Relaxed structures: Si0.09375Ge0.90625/Hg0.3125Zn0.6875S0.375Se0.625 on Ge(110)

Each layer is strained to the substrate's lattice, and an alloy is one quasirandom cell.

Bulk Hg0.3125Zn0.6875S0.375Se0.625, strained in its (110) plane (5 Hg, 6 S, 10 Se and 11 Zn atoms), relaxed in r2SCAN+rVV10:
32
Lattice="7.9903 0 0 0 11.3 0 0 0 8.1213" pbc="T T T"
Se 5.998 4.069 0.919
Hg 3.869 5.603 0.944
Se 2 10.03 0.894
Zn 4.014 0.104 1.045
S 1.969 3.932 1.043
Hg 0.091 5.684 0.966
Se 6.014 9.951 1.038
Zn 0.002 0.092 1.059
S 0.137 1.271 3.07
S 3.855 1.303 3.071
Zn 1.973 2.713 3.066
Hg 6 2.685 3.145
Se 4.1 7.12 3.062
Hg 1.966 8.627 3.104
Zn 6.025 8.57 3.069
Se 7.893 7.01 3.208
Zn 0.066 0.035 5.048
Zn 3.94 0.043 5.044
S 1.866 4.039 5.065
Zn 0.027 5.5 5.124
Hg 3.944 5.495 5.115
Se 5.999 9.992 5.056
S 6.117 4.167 5.209
S 2.002 10.071 5.187
Se 0.038 7.175 6.941
Zn 6.019 2.761 7.029
Zn 1.977 8.656 7.008
Se 0.004 1.378 7.093
Se 3.995 1.425 7.073
Zn 1.974 2.809 7.1
Se 3.974 7.289 7.062
Zn 6.025 8.6 7.085

A superlattice of the two layers (58 Ge, 10 Hg, 12 S, 20 Se, 6 Si and 22 Zn atoms), relaxed in r2SCAN:
128
Lattice="7.9903 0 0 0 11.3 0 0 0 32.1339" pbc="T T T"
Ge 2.005 4.317 0.882
Ge 6.002 4.329 0.92
Ge 1.947 10.016 0.936
Ge 6.064 10.002 0.909
Ge 4.007 0.049 1.031
Si 0.008 0.116 1.074
Ge 0.014 5.721 1.054
Ge 3.999 5.719 1.106
Si 0.004 1.601 2.922
Ge 4.006 1.616 2.923
Ge 1.974 2.993 2.947
Ge 0.012 7.273 2.948
Ge 6.032 3.002 2.964
Ge 4 7.278 2.976
Ge 2.004 8.688 2.973
Ge 6.004 8.688 2.969
Ge 0.012 0.222 4.907
Ge 3.997 0.2 4.926
Ge 0.013 5.825 4.924
Ge 3.995 5.822 4.942
Ge 1.998 4.385 4.979
Ge 6.005 4.416 4.956
Ge 1.999 10.094 4.953
Ge 6.006 10.1 4.961
Ge 0.032 1.609 6.945
Ge 3.97 1.632 6.919
Ge 6.002 3.008 6.947
Ge 0.007 7.263 6.901
Ge 3.997 7.273 6.914
Ge 1.992 8.689 6.941
Si 1.995 3.009 6.957
Ge 6.006 8.685 6.951
Si 0.006 0.233 8.93
Ge 3.992 0.205 8.911
Ge 1.995 4.402 8.925
Ge 5.999 4.435 8.923
Ge 0.008 5.835 8.874
Ge 3.99 5.827 8.873
Ge 1.964 10.123 8.924
Ge 6.029 10.125 8.94
Ge 3.99 7.253 10.837
Ge 4 1.63 10.896
Si 7.987 1.609 10.856
Ge 6.026 3.011 10.912
Ge 0.007 7.24 10.862
Ge 1.992 8.663 10.884
Ge 5.998 8.663 10.922
Ge 1.965 3.001 10.961
Ge 7.989 0.259 12.834
Ge 0.012 5.825 12.845
Ge 3.98 5.821 12.804
Ge 1.989 10.16 12.812
Ge 3.989 0.238 12.892
Ge 5.995 4.429 12.922
Ge 5.994 10.142 12.891
Ge 1.992 4.379 13.034
Ge 3.972 7.284 14.736
Ge 1.992 8.678 14.729
Ge 5.987 2.84 14.8
Ge 0.021 7.279 14.782
Ge 5.995 8.64 14.831
Ge 0.026 1.494 14.94
Ge 3.961 1.49 14.982
Si 1.993 2.866 14.972
Hg 3.839 5.653 16.584
Hg 0.11 5.725 16.7
Se 1.995 9.895 16.844
Zn 4.014 0.063 16.925
Zn 7.968 0.056 16.871
Se 5.986 4.026 16.906
S 1.974 3.815 16.985
Se 5.999 9.814 17.015
S 0.133 1.051 19
S 3.851 1.102 19.037
Zn 1.966 2.481 19.002
Hg 6.006 2.477 19.039
Se 4.098 6.866 18.961
Hg 1.963 8.343 19.033
Zn 6.021 8.296 19.026
Se 7.884 6.755 19.155
S 1.862 3.834 20.978
Hg 3.94 5.295 21.043
Se 5.988 9.782 20.964
Zn 0.061 11.115 20.976
Zn 3.923 11.121 20.985
S 6.109 3.949 21.122
Zn 0.018 5.283 21.08
S 1.991 9.843 21.093
Zn 6.014 2.547 22.935
Se 0.032 6.957 22.892
Zn 1.972 8.434 22.92
Se 3.988 1.215 22.999
Se 7.989 1.165 23.017
Zn 1.968 2.597 22.996
Se 3.97 7.071 23.005
Zn 6.021 8.384 22.984
Se 5.994 3.873 24.942
Se 1.988 9.822 24.919
S 1.96 3.735 25.048
Hg 3.863 5.406 25.033
Hg 0.083 5.493 25.064
Se 6.003 9.74 25.051
Zn 4.004 11.183 25.075
Zn 7.977 11.177 25.106
Zn 1.97 2.495 27.042
S 0.137 1.052 27.124
S 3.849 1.088 27.093
Hg 5.998 2.473 27.144
Zn 6.021 8.375 27.079
Hg 1.979 8.459 27.143
Se 4.097 6.928 27.152
Se 7.899 6.846 27.288
S 1.868 3.862 28.98
Se 5.997 9.796 29.063
Zn 0.072 11.117 29.108
Zn 3.936 11.138 29.066
S 6.124 3.955 29.201
Zn 0.022 5.292 29.166
Hg 3.956 5.304 29.218
S 2.008 9.855 29.264
Se 4 1.357 31.042
Se 0.031 6.95 31.037
Se 0.008 1.308 31.149
Zn 1.996 2.846 31.107
Zn 6.006 2.814 31.208
Se 4 7.09 31.197
Zn 1.963 8.537 31.193
Zn 6.059 8.505 31.162
